Relaxed structures: AlAs0.375P0.625/GaAs0.375P0.625 on GaAs(001)

Each layer is strained to the substrate's lattice, and an alloy is one quasirandom cell.

A superlattice of the two layers (Al24As22Ga24P26), relaxed in r2SCAN:
96
Lattice="7.9917 0 0 0 7.9917 0 0 0 32.4416" pbc="T T T"
Al 4.056 4.011 0.719
Al 7.933 4.034 0.673
Al 4.056 7.977 0.719
Al 7.933 7.953 0.673
As 1.984 4.011 2.035
As 1.984 7.977 2.035
P 6.01 4.011 2.071
P 6.01 7.977 2.071
Al 1.988 1.998 3.416
Al 6.007 1.998 3.365
Al 6.035 5.994 3.41
Al 1.957 5.994 3.461
As 4.009 1.998 4.788
As 7.981 1.998 4.805
As 4.007 5.994 4.798
P 7.98 5.994 4.79
Al 4.001 -0.001 6.197
Al 4.001 3.997 6.197
Al 7.988 4.046 6.154
Al 7.988 7.942 6.154
P 1.984 4.01 7.487
P 6.009 4.01 7.485
P 1.984 7.978 7.487
P 6.009 7.978 7.485
Al 1.95 1.998 8.78
Al 6.042 1.998 8.765
Al 1.995 5.994 8.822
Al 5.998 5.994 8.807
As 4.005 1.998 10.128
P 7.982 1.998 10.127
P 4.007 5.994 10.122
P 7.982 5.994 10.127
Al 7.954 3.997 11.436
Al 7.954 7.99 11.436
Al 4.037 4.046 11.48
Al 4.037 7.941 11.48
As 1.985 4.011 12.828
P 6.009 4.011 12.805
As 1.985 7.976 12.828
P 6.009 7.977 12.805
Al 5.99 1.998 14.097
Al 6.05 5.994 14.141
Al 2.005 1.998 14.206
Al 1.939 5.994 14.252
As 7.956 1.998 15.539
As 4.03 5.994 15.534
As 4.034 1.998 15.563
P 7.953 5.994 15.56
Ga 7.932 4.032 16.912
Ga 7.932 7.956 16.912
Ga 4.058 4.014 16.958
Ga 4.058 7.974 16.958
As 1.984 4.012 18.274
P 6.01 4.011 18.304
As 1.984 7.976 18.274
P 6.01 7.977 18.304
Ga 1.988 1.998 19.644
Ga 6.006 1.998 19.592
Ga 6.038 5.994 19.639
Ga 1.951 5.994 19.693
As 4.007 1.998 21.012
As 7.981 1.998 21.027
As 4.005 5.994 21.023
P 7.98 5.994 21.015
Ga 3.999 0 22.419
Ga 3.999 3.996 22.419
Ga 7.986 4.049 22.374
Ga 7.986 7.939 22.374
P 1.983 4.009 23.704
P 6.007 4.01 23.701
P 1.983 7.979 23.704
P 6.007 7.978 23.701
Ga 1.945 1.998 24.998
Ga 6.044 1.998 24.977
Ga 1.995 5.994 25.036
Ga 5.996 5.994 25.022
As 4.006 1.998 26.341
P 7.978 1.998 26.338
P 4.007 5.994 26.335
P 7.98 5.994 26.338
Ga 7.949 3.998 27.644
Ga 7.949 7.99 27.644
Ga 4.04 4.05 27.69
Ga 4.04 7.937 27.69
As 1.984 4.01 29.033
P 6.009 4.01 29.009
As 1.984 7.977 29.033
P 6.009 7.977 29.009
Ga 5.993 1.998 30.298
Ga 6.047 5.994 30.344
Ga 2.003 1.998 30.409
Ga 1.939 5.994 30.453
As 4.03 5.994 31.749
As 4.036 1.998 31.77
As 7.955 1.998 31.755
P 7.952 5.994 31.769
